Relaxed crystal structures

Sn(SeO3)2 (P21/c), relaxed in r2SCAN+rVV10:
{"group": "P2_1/c", "cell": {"a": 4.757, "b": 8.524, "c": 6.89, "beta": 110}, "sites": [["Sn", "2a", 0, 0, 0], ["Se", "4e", 0.3688, 0.1478, 0.6807], ["O", "4e", 0.0889, 0.0557, 0.7359], ["O", "4e", 0.2748, 0.1602, 0.1936], ["O", "4e", 0.3488, 0.6549, 0.5838]]}

Lu(SeO3)F (P-1), relaxed in r2SCAN+rVV10:
{"group": "P-1", "cell": {"a": 4.233, "b": 6.75, "c": 6.391, "alpha": 86.55, "beta": 96.3, "gamma": 82.8}, "sites": [["Lu", "2i", 0.0412, 0.2396, 0.1342], ["Se", "2i", 0.8178, 0.2894, 0.6394], ["O", "2i", 0.1002, 0.2176, 0.4864], ["O", "2i", -0.0181, 0.5718, 0.1836], ["O", "2i", 0.1486, 0.9087, 0.173], ["F", "2i", 0.5417, 0.2651, 0.1696]]}

In(SeO3)(OH) (P-1), relaxed in r2SCAN+rVV10:
{"group": "P-1", "cell": {"a": 5.645, "b": 7.963, "c": 8.087, "alpha": 88.16, "beta": 79.84, "gamma": 83.2}, "sites": [["In", "2i", 0.1112, 0.0247, 0.1851], ["In", "2i", 0.3081, 0.6852, 0.4843], ["H", "2i", 0.16, 0.2466, 0.3918], ["H", "2i", 0.4837, 0.0729, 0.692], ["Se", "2i", 0.102, 0.3572, 0.7691], ["Se", "2i", 0.427, 0.7239, 0.8849], ["O", "2i", 0.011, 0.2219, 0.3582], ["O", "2i", 0.1413, 0.1531, 0.7061], ["O", "2i", 0.1584, 0.5663, 0.2955], ["O", "2i", 0.1643, 0.8608, 0.9624], ["O", "2i", 0.3229, 0.4354, 0.614], ["O", "2i", 0.3572, 0.8887, 0.319], ["O", "2i", 0.3626, 0.1841, 0.0403], ["O", "2i", 0.4738, 0.7828, 0.6803]]}

NaH3Se2O6 (P21/c), relaxed in r2SCAN+rVV10:
{"group": "P2_1/c", "cell": {"a": 5.772, "b": 4.688, "c": 11.557, "beta": 118.69}, "sites": [["Na", "2a", 0, 0, 0], ["H", "2b", 0.5, 0, 0], ["H", "4e", 0.2761, 0.0407, 0.6665], ["Se", "4e", 0.3246, 0.6088, 0.8312], ["O", "4e", 0.1373, 0.7074, 0.1937], ["O", "4e", 0.3318, 0.6829, 0.4547], ["O", "4e", 0.3554, 0.2118, 0.6431]]}

K3HSe2O8 (C2/c), relaxed in r2SCAN+rVV10:
{"group": "C2/c", "cell": {"a": 14.744, "b": 5.816, "c": 9.992, "beta": 103.37}, "sites": [["K", "4e", 0, 0.2358, 0.25], ["K", "8f", 0.1956, 0.26, 0.6513], ["H", "4a", 0, 0, 0], ["Se", "8f", 0.117, 0.233, 0.9606], ["O", "8f", 0.0005, 0.1777, 0.936], ["O", "8f", 0.1305, 0.4705, 0.8811], ["O", "8f", 0.1553, 0.2508, 0.1274], ["O", "8f", 0.1594, 0.009, 0.8972]]}
